Relaxed structures: In0.5625Ga0.4375As/In0.75Ga0.25As0.5P0.5 on In0.875Al0.125As(001)

Each layer is strained to the substrate's lattice, and an alloy is one quasirandom cell.

Bulk In0.75Ga0.25As0.5P0.5, strained in its (001) plane (8 As, 4 Ga, 12 In and 8 P atoms), relaxed in r2SCAN+rVV10:
32
Lattice="8.5334 0 0 0 8.5334 0 0 0 11.3896" pbc="T T T"
In 8.508 0.062 0.681
In 8.457 4.195 0.728
Ga 4.288 0.027 0.759
In 4.329 4.246 0.797
As 2.217 0.017 2.103
As 6.311 0.111 2.196
As 2.116 4.255 2.182
P 6.402 4.146 2.275
Ga 6.358 2.169 3.642
In 2.143 6.42 3.639
In 6.394 6.364 3.59
In 2.179 2.119 3.678
P 8.419 2.136 4.904
P 8.52 6.395 4.99
P 4.381 2.15 5.078
As 4.287 6.389 5.167
In 8.464 0.02 6.333
Ga 4.343 0.075 6.381
Ga 4.297 4.196 6.43
In 8.515 4.244 6.379
As 2.224 0.027 7.684
P 6.308 0.015 7.724
P 2.242 4.238 7.71
P 6.299 4.253 7.748
In 6.34 6.414 9.14
In 6.384 2.121 9.178
In 2.142 2.164 9.213
In 2.198 6.367 9.172
P 8.517 2.147 10.588
As 8.513 6.381 10.619
As 4.276 2.049 10.741
As 4.294 6.488 10.781

A superlattice of the two layers (36 As, 17 Ga, 31 In and 12 P atoms), relaxed in r2SCAN:
96
Lattice="8.5334 0 0 0 8.5334 0 0 0 34.3459" pbc="T T T"
In 8.493 4.257 0.711
In 8.472 0.012 0.798
In 4.32 0.053 0.83
Ga 4.315 4.222 0.782
As 2.216 4.308 2.112
As 6.325 4.253 2.237
As 2.122 8.465 2.279
As 6.405 0.017 2.424
Ga 2.151 6.332 3.558
Ga 6.382 6.342 3.622
In 2.135 2.18 3.675
Ga 6.389 2.198 3.671
As 0.008 6.293 4.916
As 4.256 6.304 4.942
As 4.374 2.228 5.085
As 8.419 2.236 5.077
Ga 4.297 4.31 6.414
Ga 8.498 4.313 6.411
In 4.299 8.49 6.442
In 8.493 8.484 6.444
As 2.132 4.274 7.692
As 6.397 4.378 7.806
As 2.139 0.007 7.911
As 6.385 8.424 8.024
In 2.153 2.212 9.338
In 6.384 2.2 9.349
In 2.149 6.335 9.329
Ga 6.383 6.333 9.335
As 8.426 6.356 10.716
As 0.007 2.163 10.847
As 4.373 6.276 10.788
As 4.264 2.259 10.92
Ga 4.307 4.316 12.311
In 4.298 8.489 12.254
In 8.497 8.481 12.261
In 8.499 4.308 12.353
As 2.253 4.396 13.715
As 2.134 8.4 13.741
As 6.282 4.275 13.821
As 6.394 8.523 13.831
In 2.175 2.135 15.1
Ga 6.353 2.122 15.135
Ga 2.175 6.396 15.186
Ga 6.364 6.408 15.164
As 8.434 2.157 16.449
As 8.512 6.37 16.459
As 4.36 2.035 16.582
As 4.296 6.491 16.57
Ga 4.316 0.007 17.995
In 8.49 0.013 17.958
In 8.446 4.246 18.032
In 4.342 4.257 18.016
As 2.233 0.011 19.338
As 2.139 4.258 19.431
As 6.305 0.089 19.479
P 6.381 4.161 19.553
In 2.186 2.115 20.924
Ga 6.355 2.17 20.907
In 2.16 6.423 20.898
In 6.383 6.361 20.887
P 8.425 2.135 22.163
P 4.377 2.147 22.348
P 8.532 6.395 22.254
As 4.279 6.39 22.458
In 8.467 0.021 23.603
In 8.52 4.243 23.646
Ga 4.339 0.078 23.66
Ga 4.292 4.192 23.711
As 2.223 0.029 24.967
P 6.309 0.016 24.999
P 2.24 4.237 24.994
P 6.302 4.252 25.023
In 6.338 6.415 26.421
In 6.383 2.121 26.458
In 2.143 2.165 26.497
In 2.2 6.369 26.458
P 8.517 2.14 27.867
As 8.512 6.388 27.902
As 4.276 2.055 28.031
As 4.295 6.485 28.075
Ga 4.285 0.032 29.44
In 8.513 0.067 29.364
In 8.458 4.193 29.384
In 4.332 4.244 29.493
As 2.221 0.024 30.8
As 6.31 0.124 30.877
As 2.098 4.256 30.857
P 6.427 4.144 30.953
In 6.42 6.372 32.249
Ga 6.374 2.176 32.341
In 2.116 6.415 32.322
In 2.162 2.134 32.375
P 8.418 2.106 33.643
P 8.506 6.431 33.703
P 4.38 2.231 33.752
As 4.299 6.31 33.796
